Relaxed surfaces of Pr2IrCu (P21/m)

Miller indices refer to the conventional cell with roughly a = 5.7 Å, b = 4.4 Å, c = 7.9 Å, beta = 110.5°. A slab's termination, or an adsorbate's site, needn't be the most stable one. Unless it was free, the lattice is the bulk crystal's, which may come from another functional.

A (001) slab (2 Cu, 2 Ir and 4 Pr atoms), relaxed in RPBE with the first 4 atoms held:
8
Lattice="4.5139 0 0 0 5.9898 0 0 0 21.8009" pbc="T T F"
Cu 3.385 3.984 6.638
Cu 1.128 4.995 7.08
Pr 1.128 2.261 8.296
Pr 3.385 5.163 9.289
Ir 3.385 2.033 10.219
Ir 1.128 3.979 10.957
Pr 1.128 0.856 11.713
Pr 3.385 3.738 12.687

A (001) slab with H added as an adsorbate (4 Cu, 1 H, 4 Ir and 8 Pr atoms), relaxed in RPBE with the first 8 atoms held:
17
Lattice="4.5139 5.9898 0 -4.5139 5.9898 0 0 0 21.8009" pbc="T T F"
Cu -1.128 3.984 6.638
Cu -1.128 9.974 6.638
Cu -3.385 4.995 7.08
Cu 1.128 4.995 7.08
Pr 1.128 2.261 8.296
Pr 1.128 8.251 8.296
Pr -1.128 5.163 9.289
Pr 3.385 5.163 9.289
Ir -1.158 2.028 10.221
Ir -1.098 8.018 10.221
Ir 1.129 10.024 10.828
Ir 1.129 3.919 11.022
Pr -3.385 6.899 11.692
Pr 1.129 6.749 11.766
Pr -1.348 3.629 12.707
Pr -0.908 9.619 12.707
H 1.129 8.304 13.654

A (001) slab with H added as an adsorbate (4 Cu, 1 H, 4 Ir and 8 Pr atoms), relaxed in RPBE with the first 8 atoms held:
17
Lattice="4.5139 5.9898 0 -4.5139 5.9898 0 0 0 21.8009" pbc="T T F"
Cu -1.128 3.984 6.638
Cu -1.128 9.974 6.638
Cu -3.385 4.995 7.08
Cu 1.128 4.995 7.08
Pr 1.128 2.261 8.296
Pr 1.128 8.251 8.296
Pr -1.128 5.163 9.289
Pr 3.385 5.163 9.289
Ir -1.128 2.083 10.13
Ir -1.128 7.993 10.245
Ir 1.131 3.987 10.971
Ir 1.126 9.976 10.971
Pr -3.549 6.857 11.766
Pr 1.292 6.857 11.766
Pr -1.128 3.755 12.708
Pr -1.128 9.589 12.66
H 3.385 7.386 13.329
